Relaxed structures from a DFT study of Cl at the coincidence interface of Mo(110) with Ru(0001)

They can include metastable forms and reference structures, such as a clean host or a free molecule. Learned potentials proposed many of the starting structures, and made any amorphous part.

A periodic cell (ClMo89Ru64), relaxed in r2SCAN with the first 31 atoms held:
154
Lattice="-5.4571 -7.7175 0 11.8238 -2.5725 0 -0.0549 -0.0776 21.9907" pbc="T T T"
Ru -0.762 -8.306 18.39
Ru -5.352 -7.652 18.4
Ru 6.519 -7.525 18.443
Ru 1.784 -7.045 18.424
Ru 4.373 -6.079 18.427
Ru -0.421 -5.485 18.424
Ru 6.842 -4.699 18.4
Ru 9.372 -3.754 18.443
Ru 4.514 -3.25 18.439
Ru -0.374 -2.723 18.427
Ru 2.247 -1.646 18.439
Ru 4.053 -8.742 18.524
Ru -2.884 -6.584 18.488
Ru 9.046 -6.485 18.524
Ru 7.026 -2.016 18.488
Ru 2.083 -4.283 18.559
Mo -3.232 -7.916 20.695
Mo 2.267 -7.928 20.73
Mo 4.991 -7.882 20.741
Mo 7.729 -7.918 20.704
Mo -0.415 -7.815 20.73
Mo 1.317 -5.367 20.724
Mo 6.768 -5.431 20.709
Mo -1.415 -5.324 20.73
Mo 4.039 -5.251 20.724
Mo 9.545 -5.314 20.741
Mo 0.518 -2.761 20.724
Mo 5.887 -2.788 20.695
Mo 11.262 -2.821 20.709
Mo 3.181 -2.73 20.727
Mo 8.598 -2.744 20.704
Mo 1.383 -9.124 0.948
Mo -2.26 -6.548 0.948
Mo 4.106 -9.129 0.957
Mo 6.834 -9.132 0.952
Mo 5.927 -6.556 0.964
Mo 8.652 -6.554 0.958
Mo 0.478 -6.542 0.978
Mo 3.198 -6.542 0.964
Mo -0.428 -3.977 0.965
Mo 2.296 -3.97 0.969
Mo 5.024 -3.974 0.951
Mo 7.74 -3.984 0.953
Mo 10.471 -3.982 0.964
Mo 1.384 -1.398 0.953
Mo 4.117 -1.394 0.951
Mo -3.175 -7.844 3.182
Mo -0.447 -7.836 3.181
Mo 2.284 -7.843 3.185
Mo 5.005 -7.842 3.18
Mo 7.734 -7.847 3.181
Mo -1.362 -5.265 3.181
Mo 1.372 -5.266 3.187
Mo 4.104 -5.266 3.186
Mo 6.827 -5.273 3.176
Mo 9.557 -5.27 3.181
Mo 0.461 -2.692 3.184
Mo 3.193 -2.691 3.186
Mo 5.917 -2.696 3.182
Mo 8.644 -2.702 3.18
Mo 11.372 -2.7 3.176
Mo 1.356 -9.135 5.409
Mo 4.09 -9.142 5.402
Mo 6.812 -9.137 5.404
Mo -2.277 -6.557 5.405
Mo 0.449 -6.555 5.407
Mo 3.178 -6.555 5.412
Mo 5.909 -6.562 5.412
Mo 8.637 -6.555 5.4
Mo -0.451 -3.988 5.418
Mo 2.274 -3.983 5.416
Mo 5.003 -3.988 5.415
Mo 7.718 -3.986 5.415
Mo 10.451 -3.995 5.404
Mo 1.349 -1.416 5.405
Mo 4.095 -1.413 5.417
Mo -3.158 -7.899 7.581
Mo 7.726 -7.852 7.634
Mo -0.458 -7.845 7.624
Mo 2.245 -7.843 7.626
Mo 4.918 -7.825 7.58
Mo -1.383 -5.276 7.64
Mo 1.359 -5.266 7.635
Mo 9.539 -5.283 7.607
Mo 3.184 -2.705 7.647
Mo 8.618 -2.717 7.63
Mo 4.077 -5.262 7.656
Mo 6.804 -5.303 7.652
Mo 0.439 -2.699 7.65
Mo 5.896 -2.706 7.655
Mo 11.356 -2.692 7.688
Cl 6.877 -9.117 9.537
Mo 4.033 -9.096 9.825
Mo 5.932 -6.774 9.824
Mo 0.416 -6.593 9.822
Mo 1.386 -9.197 9.875
Mo -2.452 -6.561 9.868
Mo 3.174 -6.515 9.87
Mo 8.737 -6.474 9.904
Mo 10.293 -4.089 9.877
Mo -0.395 -4.01 9.877
Mo 2.253 -3.976 9.893
Mo 4.973 -4.001 9.897
Mo 7.66 -4.028 9.86
Mo 1.308 -1.447 9.877
Mo 4.093 -1.294 9.858
Ru 1.173 -5.602 12.027
Ru 8.65 -2.354 12.035
Ru 5.667 -8.867 12.136
Ru 0.826 -8.284 12.138
Ru 8.14 -7.726 12.085
Ru -1.288 -6.798 12.107
Ru 5.883 -5.996 12.132
Ru 3.652 -4.579 12.132
Ru 6.18 -3.361 12.118
Ru 1.295 -2.893 12.143
Ru -3.823 -7.908 12.158
Ru 3.421 -7.339 12.167
Ru 8.405 -5.002 12.181
Ru -1.221 -4.051 12.19
Ru 3.789 -1.924 12.171
Ru -0.779 -1.277 12.169
Ru -0.716 -8.254 14.225
Ru -5.42 -7.68 14.243
Ru 6.568 -7.541 14.23
Ru 1.817 -7.065 14.223
Ru -2.919 -6.583 14.247
Ru 4.32 -5.99 14.247
Ru -0.43 -5.484 14.229
Ru 7.06 -2.058 14.242
Ru 4.111 -8.75 14.251
Ru 9.053 -6.47 14.29
Ru 6.842 -4.795 14.262
Ru 2.058 -4.334 14.271
Ru 9.353 -3.715 14.256
Ru 4.562 -3.276 14.262
Ru -0.255 -2.76 14.261
Ru 2.235 -1.624 14.253
Ru 5.662 -8.837 16.341
Ru 0.881 -8.356 16.328
Ru -3.822 -7.88 16.305
Ru 8.145 -7.753 16.32
Ru 3.379 -7.291 16.342
Ru -1.347 -6.78 16.325
Ru 5.922 -6.09 16.334
Ru 1.153 -5.612 16.294
Ru 8.428 -5.012 16.344
Ru 3.633 -4.56 16.339
Ru 6.131 -3.334 16.304
Ru 1.318 -2.92 16.339
Ru 8.627 -2.291 16.317
Ru 3.82 -1.839 16.309
Ru -0.889 -1.265 16.331
Ru -1.169 -4.074 16.351

A periodic cell (ClMo90Ru64), relaxed in r2SCAN with the first 31 atoms held:
155
Lattice="-5.4571 -7.7175 0 11.8238 -2.5725 0 -0.0549 -0.0776 21.9907" pbc="T T T"
Ru -0.762 -8.306 18.39
Ru -5.352 -7.652 18.4
Ru 6.519 -7.525 18.443
Ru 1.784 -7.045 18.424
Ru 4.373 -6.079 18.427
Ru -0.421 -5.485 18.424
Ru 6.842 -4.699 18.4
Ru 9.372 -3.754 18.443
Ru 4.514 -3.25 18.439
Ru -0.374 -2.723 18.427
Ru 2.247 -1.646 18.439
Ru 4.053 -8.742 18.524
Ru -2.884 -6.584 18.488
Ru 9.046 -6.485 18.524
Ru 7.026 -2.016 18.488
Ru 2.083 -4.283 18.559
Mo -3.232 -7.916 20.695
Mo 2.267 -7.928 20.73
Mo 4.991 -7.882 20.741
Mo 7.729 -7.918 20.704
Mo -0.415 -7.815 20.73
Mo 1.317 -5.367 20.724
Mo 6.768 -5.431 20.709
Mo -1.415 -5.324 20.73
Mo 4.039 -5.251 20.724
Mo 9.545 -5.314 20.741
Mo 0.518 -2.761 20.724
Mo 5.887 -2.788 20.695
Mo 11.262 -2.821 20.709
Mo 3.181 -2.73 20.727
Mo 8.598 -2.744 20.704
Mo 1.406 -9.12 0.935
Mo 4.129 -9.126 0.943
Mo 6.857 -9.128 0.937
Mo -2.235 -6.544 0.936
Mo 8.676 -6.549 0.942
Mo -0.404 -3.973 0.948
Mo 5.05 -3.969 0.937
Mo 7.764 -3.979 0.936
Mo 10.498 -3.978 0.948
Mo 1.409 -1.393 0.937
Mo 4.144 -1.39 0.935
Mo 5.953 -6.552 0.951
Mo 0.504 -6.54 0.963
Mo 3.222 -6.538 0.951
Mo 2.32 -3.965 0.954
Mo 6.868 -5.263 3.149
Mo 11.42 -2.69 3.144
Mo -3.123 -7.834 3.152
Mo -0.398 -7.83 3.156
Mo 2.327 -7.833 3.156
Mo 5.051 -7.83 3.158
Mo 7.785 -7.838 3.153
Mo -1.311 -5.261 3.152
Mo 1.421 -5.26 3.162
Mo 4.146 -5.258 3.154
Mo 9.602 -5.264 3.151
Mo 0.515 -2.686 3.156
Mo 3.242 -2.685 3.153
Mo 5.961 -2.687 3.159
Mo 8.689 -2.688 3.151
Mo 1.425 -9.12 5.377
Mo 4.15 -9.114 5.366
Mo 6.893 -9.113 5.356
Mo 5.969 -6.551 5.366
Mo 8.704 -6.551 5.358
Mo -2.205 -6.549 5.372
Mo 0.522 -6.549 5.377
Mo 3.246 -6.545 5.387
Mo -0.38 -3.982 5.368
Mo 2.355 -3.982 5.373
Mo 5.063 -3.974 5.379
Mo 7.788 -3.972 5.368
Mo 10.525 -3.978 5.354
Mo 1.441 -1.405 5.362
Mo 4.156 -1.399 5.385
Mo 9.626 -5.286 7.53
Mo 0.585 -2.719 7.548
Mo 11.475 -2.665 7.521
Mo -3.098 -7.834 7.605
Mo -0.38 -7.833 7.586
Mo 2.337 -7.833 7.607
Mo 5.068 -7.831 7.597
Mo 7.811 -7.833 7.588
Mo -1.276 -5.262 7.591
Mo 1.439 -5.26 7.606
Mo 4.163 -5.265 7.614
Mo 6.876 -5.271 7.575
Mo 3.264 -2.684 7.617
Mo 5.962 -2.678 7.595
Mo 8.698 -2.683 7.573
Mo 10.668 -3.991 9.466
Mo 7.676 -4.031 9.68
Mo 1.436 -9.154 9.818
Mo 6.902 -9.143 9.821
Mo 4.19 -9.021 9.807
Mo 0.501 -6.588 9.823
Mo 8.756 -6.554 9.786
Mo -2.247 -6.539 9.834
Mo 4.238 -1.316 9.839
Mo 6.039 -6.651 9.851
Mo 3.263 -6.486 9.861
Mo -0.322 -3.966 9.851
Mo 2.331 -3.985 9.855
Mo 5.033 -4.017 9.864
Mo 1.462 -1.429 9.876
Cl 9.352 -3.696 11.273
Ru 8.105 -7.799 11.979
Ru 1.147 -5.58 12.047
Ru 5.654 -8.867 12.14
Ru 0.769 -8.293 12.128
Ru -3.835 -7.802 12.101
Ru 3.624 -4.542 12.141
Ru 6.104 -3.365 12.118
Ru 1.348 -2.987 12.141
Ru 3.345 -7.272 12.193
Ru -1.32 -6.786 12.157
Ru 5.747 -6.016 12.173
Ru 8.191 -5.236 12.239
Ru -1.25 -4.092 12.161
Ru 8.426 -2.012 12.207
Ru 3.76 -1.892 12.161
Ru -0.555 -1.356 12.218
Ru -0.757 -8.247 14.238
Ru -0.461 -5.472 14.244
Ru 9.312 -3.712 14.239
Ru 6.387 -10.253 14.254
Ru 4.062 -8.7 14.312
Ru 6.548 -7.544 14.252
Ru 1.757 -7.058 14.251
Ru -2.947 -6.574 14.259
Ru 9.041 -6.489 14.303
Ru 4.26 -5.978 14.283
Ru 6.76 -4.793 14.286
Ru 2.047 -4.34 14.287
Ru 4.52 -3.255 14.275
Ru -0.259 -2.791 14.27
Ru 6.97 -2.044 14.287
Ru 2.209 -1.621 14.263
Ru 0.85 -8.349 16.342
Ru -3.84 -7.875 16.309
Ru 8.13 -7.751 16.331
Ru -1.368 -6.779 16.339
Ru 5.899 -6.097 16.346
Ru 1.131 -5.605 16.309
Ru 8.41 -5.008 16.329
Ru 10.917 -3.843 16.326
Ru 6.098 -3.335 16.334
Ru 1.302 -2.918 16.343
Ru 8.6 -2.292 16.318
Ru 3.796 -1.828 16.318
Ru 5.647 -8.838 16.352
Ru 3.354 -7.278 16.359
Ru 3.612 -4.552 16.357
Ru -1.184 -4.071 16.366

A periodic cell (ClMo89Ru64), relaxed in r2SCAN with the first 31 atoms held:
154
Lattice="-5.4571 -7.7175 0 11.8238 -2.5725 0 -0.0549 -0.0776 21.9907" pbc="T T T"
Ru -0.762 -8.306 18.39
Ru -5.352 -7.652 18.4
Ru 6.519 -7.525 18.443
Ru 1.784 -7.045 18.424
Ru 4.373 -6.079 18.427
Ru -0.421 -5.485 18.424
Ru 6.842 -4.699 18.4
Ru 9.372 -3.754 18.443
Ru 4.514 -3.25 18.439
Ru -0.374 -2.723 18.427
Ru 2.247 -1.646 18.439
Ru 4.053 -8.742 18.524
Ru -2.884 -6.584 18.488
Ru 9.046 -6.485 18.524
Ru 7.026 -2.016 18.488
Ru 2.083 -4.283 18.559
Mo -3.232 -7.916 20.695
Mo 2.267 -7.928 20.73
Mo 4.991 -7.882 20.741
Mo 7.729 -7.918 20.704
Mo -0.415 -7.815 20.73
Mo 1.317 -5.367 20.724
Mo 6.768 -5.431 20.709
Mo -1.415 -5.324 20.73
Mo 4.039 -5.251 20.724
Mo 9.545 -5.314 20.741
Mo 0.518 -2.761 20.724
Mo 5.887 -2.788 20.695
Mo 11.262 -2.821 20.709
Mo 3.181 -2.73 20.727
Mo 8.598 -2.744 20.704
Mo 1.374 -9.142 0.948
Mo -2.267 -6.566 0.947
Mo 4.096 -9.147 0.957
Mo 6.827 -9.15 0.952
Mo 0.47 -6.56 0.981
Mo 3.192 -6.561 0.964
Mo 5.919 -6.574 0.962
Mo 8.644 -6.573 0.958
Mo -0.439 -3.993 0.964
Mo 2.287 -3.988 0.971
Mo 5.015 -3.99 0.952
Mo 7.732 -4.003 0.952
Mo 10.464 -4 0.962
Mo 1.376 -1.415 0.953
Mo 4.109 -1.412 0.952
Mo -3.191 -7.879 3.183
Mo -0.463 -7.874 3.182
Mo 2.262 -7.875 3.185
Mo 4.99 -7.875 3.181
Mo 7.719 -7.88 3.18
Mo -1.372 -5.304 3.184
Mo 1.356 -5.302 3.184
Mo 4.083 -5.3 3.184
Mo 6.808 -5.306 3.176
Mo 9.542 -5.306 3.182
Mo 0.448 -2.731 3.185
Mo 3.178 -2.726 3.185
Mo 5.899 -2.73 3.182
Mo 8.626 -2.732 3.18
Mo 11.356 -2.735 3.175
Mo 1.335 -9.185 5.406
Mo 4.067 -9.183 5.403
Mo 6.79 -9.185 5.41
Mo -2.301 -6.607 5.4
Mo 0.421 -6.615 5.416
Mo 3.154 -6.61 5.417
Mo 5.881 -6.616 5.409
Mo 8.613 -6.611 5.403
Mo -0.48 -4.037 5.417
Mo 2.248 -4.035 5.414
Mo 4.975 -4.04 5.409
Mo 7.701 -4.04 5.41
Mo 10.427 -4.045 5.408
Mo 1.329 -1.465 5.403
Mo 4.069 -1.468 5.422
Mo -3.274 -7.891 7.577
Mo -0.509 -7.939 7.649
Mo 2.225 -7.929 7.632
Mo 4.947 -7.917 7.625
Mo 7.682 -7.91 7.64
Mo -1.416 -5.354 7.643
Mo 6.79 -5.369 7.629
Mo 9.508 -5.355 7.625
Mo 1.321 -5.343 7.62
Mo 4.048 -5.342 7.638
Mo 0.407 -2.775 7.642
Mo 5.898 -2.802 7.632
Mo 8.601 -2.774 7.629
Mo 11.294 -2.771 7.64
Mo 3.158 -2.763 7.677
Mo 0.416 -6.661 9.838
Mo 4.969 -4.156 9.839
Mo 1.258 -1.496 9.843
Cl 3.73 -1.368 9.752
Mo 4.027 -9.157 9.871
Mo 6.761 -9.241 9.858
Mo -2.412 -6.682 9.859
Mo 5.833 -6.721 9.861
Mo 3.093 -6.614 9.869
Mo 8.631 -6.602 9.876
Mo 2.18 -4.158 9.895
Mo -0.468 -4.086 9.87
Mo 7.658 -4.087 9.856
Mo 10.296 -4.101 9.864
Mo 6.795 -1.566 9.86
Ru 0.861 -8.255 12.132
Ru -3.85 -7.837 12.13
Ru 8.12 -7.77 12.056
Ru -1.251 -6.756 12.146
Ru 1.166 -5.584 12.06
Ru 3.669 -4.559 12.095
Ru 6.161 -3.334 12.083
Ru 1.31 -2.89 12.099
Ru 8.635 -2.35 12.072
Ru 5.667 -8.828 12.158
Ru 3.478 -7.305 12.182
Ru 5.92 -5.981 12.186
Ru 8.422 -4.997 12.172
Ru -1.227 -3.982 12.183
Ru 3.879 -1.78 12.172
Ru -0.754 -1.247 12.166
Ru -0.686 -8.214 14.233
Ru 1.839 -7.053 14.233
Ru -0.437 -5.443 14.231
Ru 4.551 -3.234 14.218
Ru 7.056 -2.053 14.243
Ru 2.262 -1.616 14.216
Ru 6.4 -10.237 14.257
Ru 4.078 -8.727 14.29
Ru 6.584 -7.528 14.251
Ru -2.919 -6.571 14.253
Ru 9.059 -6.457 14.292
Ru 4.328 -5.958 14.256
Ru 6.855 -4.77 14.261
Ru 2.068 -4.316 14.26
Ru 9.36 -3.701 14.251
Ru -0.232 -2.733 14.252
Ru 5.658 -8.83 16.343
Ru 0.888 -8.345 16.328
Ru -3.816 -7.882 16.296
Ru 8.153 -7.747 16.329
Ru 3.383 -7.271 16.35
Ru -1.343 -6.768 16.329
Ru 5.927 -6.074 16.337
Ru 1.156 -5.598 16.29
Ru 8.432 -5.002 16.341
Ru 3.64 -4.539 16.33
Ru 6.118 -3.329 16.296
Ru 1.328 -2.903 16.328
Ru 8.622 -2.289 16.328
Ru 3.825 -1.824 16.308
Ru -0.883 -1.26 16.335
Ru -1.162 -4.055 16.351

A periodic cell (Mo90Ru64), relaxed in r2SCAN with the first 31 atoms held:
154
Lattice="-5.4571 -7.7175 0 11.8238 -2.5725 0 -0.0549 -0.0776 21.9907" pbc="T T T"
Ru -0.762 -8.306 18.39
Ru -5.352 -7.652 18.4
Ru 6.519 -7.525 18.443
Ru 1.784 -7.045 18.424
Ru 4.373 -6.079 18.427
Ru -0.421 -5.485 18.424
Ru 6.842 -4.699 18.4
Ru 9.372 -3.754 18.443
Ru 4.514 -3.25 18.439
Ru -0.374 -2.723 18.427
Ru 2.247 -1.646 18.439
Ru 4.053 -8.742 18.524
Ru -2.884 -6.584 18.488
Ru 9.046 -6.485 18.524
Ru 7.026 -2.016 18.488
Ru 2.083 -4.283 18.559
Mo -3.232 -7.916 20.695
Mo 2.267 -7.928 20.73
Mo 4.991 -7.882 20.741
Mo 7.729 -7.918 20.704
Mo -0.415 -7.815 20.73
Mo 1.317 -5.367 20.724
Mo 6.768 -5.431 20.709
Mo -1.415 -5.324 20.73
Mo 4.039 -5.251 20.724
Mo 9.545 -5.314 20.741
Mo 0.518 -2.761 20.724
Mo 5.887 -2.788 20.695
Mo 11.262 -2.821 20.709
Mo 3.181 -2.73 20.727
Mo 8.598 -2.744 20.704
Mo 1.396 -9.118 0.947
Mo -2.247 -6.542 0.947
Mo 4.119 -9.124 0.957
Mo 6.847 -9.126 0.951
Mo 0.491 -6.536 0.978
Mo 3.21 -6.536 0.963
Mo 5.939 -6.55 0.963
Mo 8.664 -6.549 0.956
Mo -0.417 -3.97 0.963
Mo 2.308 -3.963 0.969
Mo 5.037 -3.968 0.95
Mo 7.753 -3.979 0.951
Mo 10.484 -3.975 0.963
Mo 1.396 -1.391 0.951
Mo 4.13 -1.387 0.95
Mo -3.151 -7.831 3.182
Mo -0.422 -7.825 3.178
Mo 2.306 -7.83 3.181
Mo 5.031 -7.831 3.181
Mo 7.759 -7.833 3.178
Mo -1.336 -5.255 3.18
Mo 1.397 -5.253 3.186
Mo 4.126 -5.253 3.182
Mo 6.849 -5.26 3.174
Mo 9.581 -5.259 3.182
Mo 0.487 -2.68 3.183
Mo 3.217 -2.68 3.18
Mo 5.94 -2.683 3.182
Mo 8.668 -2.687 3.178
Mo 11.396 -2.688 3.173
Mo 1.395 -9.115 5.405
Mo 4.124 -9.116 5.402
Mo 6.852 -9.119 5.405
Mo -2.243 -6.543 5.405
Mo 0.487 -6.54 5.407
Mo 3.215 -6.538 5.412
Mo 5.941 -6.545 5.409
Mo 8.67 -6.543 5.402
Mo -0.419 -3.967 5.412
Mo 2.308 -3.965 5.415
Mo 5.034 -3.97 5.408
Mo 7.758 -3.971 5.404
Mo 10.489 -3.974 5.409
Mo 1.394 -1.396 5.408
Mo 4.126 -1.394 5.416
Mo -3.152 -7.831 7.64
Mo -0.42 -7.823 7.613
Mo 2.312 -7.827 7.629
Mo 5.029 -7.832 7.62
Mo 7.765 -7.836 7.625
Mo -1.335 -5.25 7.63
Mo 4.126 -5.253 7.644
Mo 6.851 -5.267 7.629
Mo 9.578 -5.261 7.618
Mo 1.402 -5.247 7.631
Mo 0.489 -2.681 7.645
Mo 3.22 -2.675 7.643
Mo 5.942 -2.684 7.64
Mo 8.664 -2.684 7.624
Mo 11.391 -2.69 7.631
Mo 6.848 -9.14 9.839
Mo 0.464 -6.576 9.822
Mo 7.739 -3.983 9.839
Mo 1.417 -9.166 9.863
Mo 4.129 -9.077 9.861
Mo 5.963 -6.647 9.853
Mo -2.295 -6.54 9.863
Mo 3.217 -6.481 9.872
Mo 8.704 -6.521 9.86
Mo 2.304 -3.973 9.891
Mo 5.014 -3.988 9.879
Mo 10.387 -3.986 9.855
Mo -0.369 -3.947 9.869
Mo 1.391 -1.422 9.884
Mo 4.187 -1.304 9.852
Ru 8.077 -7.761 12.027
Ru 1.157 -5.591 12.037
Ru 8.628 -2.361 12.028
Ru 0.814 -8.305 12.143
Ru -3.877 -7.834 12.108
Ru -1.288 -6.816 12.143
Ru 3.645 -4.586 12.135
Ru 6.173 -3.364 12.105
Ru 1.273 -2.911 12.134
Ru 5.666 -8.871 12.153
Ru 3.381 -7.35 12.165
Ru 5.855 -5.998 12.186
Ru 8.382 -5.006 12.155
Ru -1.247 -4.077 12.16
Ru 3.743 -1.926 12.154
Ru -0.796 -1.293 12.188
Ru -0.735 -8.268 14.229
Ru 6.56 -7.543 14.243
Ru 1.795 -7.069 14.229
Ru -2.936 -6.583 14.242
Ru -0.45 -5.48 14.228
Ru 9.339 -3.72 14.244
Ru 7.043 -2.064 14.241
Ru 6.38 -10.26 14.259
Ru 4.068 -8.743 14.284
Ru 9.038 -6.469 14.283
Ru 4.293 -6 14.258
Ru 6.837 -4.796 14.257
Ru 2.048 -4.332 14.268
Ru 4.545 -3.274 14.252
Ru -0.273 -2.771 14.258
Ru 2.208 -1.622 14.252
Ru 5.647 -8.838 16.342
Ru 0.87 -8.36 16.329
Ru -3.829 -7.879 16.303
Ru 8.139 -7.754 16.319
Ru 3.367 -7.288 16.35
Ru -1.358 -6.784 16.328
Ru 5.913 -6.089 16.34
Ru 1.142 -5.61 16.293
Ru 8.423 -5.014 16.342
Ru 3.624 -4.56 16.337
Ru -1.181 -4.072 16.349
Ru 10.923 -3.844 16.34
Ru 6.118 -3.338 16.301
Ru 1.306 -2.921 16.337
Ru 8.612 -2.302 16.32
Ru 3.807 -1.841 16.308

A slab (ClMo90Ru64), relaxed in r2SCAN with the first 31 atoms held:
155
Lattice="-5.4571 -7.7175 0 11.8238 -2.5725 0 0 0 32.57" pbc="T T F"
Ru -0.761 -8.306 12.695
Ru -5.352 -7.652 12.705
Ru 6.519 -7.525 12.748
Ru 1.785 -7.045 12.729
Ru 4.373 -6.079 12.733
Ru -0.421 -5.485 12.729
Ru 6.843 -4.699 12.705
Ru 9.372 -3.754 12.748
Ru 4.515 -3.25 12.744
Ru -0.373 -2.723 12.733
Ru 2.247 -1.647 12.744
Ru 4.053 -8.742 12.829
Ru -2.884 -6.584 12.793
Ru 9.047 -6.485 12.829
Ru 7.027 -2.016 12.793
Ru 2.083 -4.283 12.865
Mo -3.232 -7.916 15
Mo 2.268 -7.928 15.035
Mo 4.991 -7.882 15.046
Mo 7.729 -7.918 15.009
Mo -0.414 -7.815 15.035
Mo 1.317 -5.367 15.029
Mo 6.769 -5.432 15.014
Mo -1.415 -5.324 15.035
Mo 4.04 -5.251 15.029
Mo 9.545 -5.314 15.046
Mo 0.519 -2.761 15.029
Mo 5.887 -2.788 15
Mo 11.263 -2.821 15.014
Mo 3.182 -2.73 15.032
Mo 8.598 -2.745 15.009
Ru 5.663 -8.872 6.51
Ru 0.883 -8.382 6.509
Ru -3.888 -7.896 6.504
Ru 8.158 -7.74 6.501
Ru 3.388 -7.262 6.51
Ru -1.378 -6.782 6.509
Ru 5.892 -6.131 6.517
Ru 1.119 -5.647 6.506
Ru 8.392 -5.009 6.512
Ru 3.622 -4.539 6.5
Ru -1.158 -4.05 6.51
Ru 10.896 -3.88 6.517
Ru 6.125 -3.402 6.503
Ru 1.332 -2.921 6.5
Ru 8.626 -2.281 6.501
Ru 3.842 -1.798 6.5
Ru 4.069 -8.707 8.544
Ru -0.704 -8.227 8.517
Ru 6.582 -7.569 8.536
Ru 1.802 -7.083 8.524
Ru -2.963 -6.594 8.53
Ru 4.302 -5.974 8.529
Ru -0.46 -5.483 8.524
Ru 6.815 -4.826 8.519
Ru 2.04 -4.348 8.53
Ru -2.748 -3.888 8.544
Ru 9.312 -3.711 8.536
Ru 4.53 -3.246 8.519
Ru -0.248 -2.757 8.528
Ru 7.045 -2.096 8.53
Ru 2.246 -1.632 8.518
Ru -0.004 -0.004 8.519
Ru 5.652 -8.851 10.637
Ru 0.877 -8.367 10.634
Ru -3.839 -7.895 10.604
Ru 8.15 -7.75 10.628
Ru 3.374 -7.274 10.642
Ru -1.364 -6.781 10.634
Ru 5.91 -6.1 10.632
Ru 1.142 -5.616 10.607
Ru 8.411 -5.015 10.637
Ru 3.626 -4.55 10.639
Ru -1.166 -4.063 10.642
Ru 6.11 -3.355 10.604
Ru 1.317 -2.92 10.638
Ru 8.619 -2.291 10.628
Ru 3.819 -1.828 10.597
Ru -0.904 -1.281 10.632
Mo 6.792 -9.203 17.245
Mo -2.302 -6.619 17.242
Mo 7.7 -4.057 17.245
Mo 4.983 -4.046 17.248
Mo 1.341 -1.47 17.247
Mo 4.075 -1.465 17.246
Mo 6.799 -1.48 17.244
Mo 4.066 -9.2 17.252
Mo 0.433 -6.616 17.274
Mo 3.157 -6.614 17.259
Mo 5.887 -6.626 17.254
Mo 8.61 -6.625 17.255
Mo 10.431 -4.052 17.256
Mo -0.472 -4.047 17.259
Mo 2.252 -4.042 17.262
Mo -3.211 -7.906 19.475
Mo -0.477 -7.905 19.466
Mo 2.252 -7.91 19.472
Mo 4.979 -7.908 19.475
Mo 7.706 -7.909 19.471
Mo -1.393 -5.331 19.474
Mo 1.34 -5.335 19.478
Mo 4.069 -5.332 19.468
Mo 6.796 -5.338 19.471
Mo 9.524 -5.333 19.476
Mo 0.43 -2.76 19.474
Mo 3.163 -2.759 19.47
Mo 5.889 -2.764 19.474
Mo 8.613 -2.766 19.472
Mo 11.34 -2.767 19.468
Mo 4.068 -9.193 21.698
Mo 6.791 -9.191 21.707
Mo -2.297 -6.623 21.696
Mo 0.429 -6.62 21.7
Mo 3.162 -6.623 21.7
Mo 5.885 -6.619 21.696
Mo 8.614 -6.62 21.71
Mo 4.983 -4.05 21.7
Mo 7.713 -4.051 21.711
Mo -0.483 -4.046 21.707
Mo 2.249 -4.047 21.7
Mo 10.433 -4.049 21.71
Mo 1.339 -1.474 21.697
Mo 4.066 -1.475 21.7
Mo 6.798 -1.478 21.698
Mo -3.205 -7.908 23.94
Mo -0.48 -7.911 23.937
Mo 2.246 -7.907 23.935
Mo 7.706 -7.923 23.93
Mo -1.394 -5.336 23.949
Mo 1.342 -5.334 23.934
Mo 4.066 -5.331 23.936
Mo 0.431 -2.758 23.948
Mo 3.16 -2.759 23.936
Mo 5.889 -2.762 23.931
Mo 11.359 -2.757 23.933
Mo 4.974 -7.906 23.951
Mo 6.806 -5.342 23.967
Mo 9.523 -5.335 23.971
Mo 8.625 -2.767 23.964
Mo 1.343 -9.196 26.069
Mo 4.071 -9.181 26.057
Mo 6.8 -9.195 26.052
Mo 8.648 -6.653 26.114
Mo -2.302 -6.606 26.069
Mo 0.435 -6.624 26.071
Mo 3.146 -6.612 26.065
Mo 5.874 -6.622 26.054
Mo -0.41 -4.1 26.067
Mo 2.255 -4.052 26.071
Mo 10.472 -4.068 26.11
Mo 4.979 -4.048 26.071
Mo 7.633 -3.994 26.113
Mo 1.326 -1.479 26.07
Mo 4.079 -1.485 26.06
Cl 8.953 -4.931 28.01
